Relaxed surfaces of BeHg3Te4 (I-42m)

Miller indices refer to the conventional cell with roughly a = 6.3 Å, c = 12.6 Å. A slab's termination, or an adsorbate's site, needn't be the most stable one. Unless it was free, the lattice is the bulk crystal's, which may come from another functional.

A (001) slab (2 Be, 6 Hg and 8 Te atoms), relaxed in r2SCAN+rVV10:
16
Lattice="6.2998 0 0 0 6.2998 0 0 0 26.7742" pbc="T T F"
Hg 0 3.15 8.445
Te 4.275 1.498 8.732
Te 2.025 4.802 8.732
Hg 0 0 10.233
Be 3.15 3.15 10.24
Te 1.651 1.83 11.696
Te 4.649 4.469 11.696
Hg 3.15 0 13.146
Hg 0 3.15 13.628
Te 4.801 1.32 15.078
Te 1.499 4.98 15.078
Be 0 0 16.535
Hg 3.15 3.15 16.541
Te 1.125 1.652 18.042
Te 5.175 4.647 18.042
Hg 3.15 0 18.329

A (001) slab with CO added as an adsorbate (2 Be, 1 C, 6 Hg, 1 O and 8 Te atoms), relaxed in r2SCAN+rVV10 with the first 9 atoms held:
18
Lattice="6.2998 0 0 0 6.2998 0 0 0 26.7742" pbc="T T F"
Hg 0 3.15 7.195
Te 4.275 1.498 7.482
Te 2.025 4.802 7.482
Hg 0 0 8.983
Be 3.15 3.15 8.99
Te 1.651 1.83 10.446
Te 4.649 4.469 10.446
Hg 3.15 0 11.896
Hg 0 3.15 12.378
Te 4.803 1.32 13.829
Te 1.505 4.974 13.832
Be 0.009 0.006 15.276
Hg 3.165 3.155 15.304
Te 1.134 1.649 16.783
Te 5.184 4.659 16.788
Hg 3.175 0.025 17.107
C 4.633 1.951 19.18
O 5.032 2.287 20.18
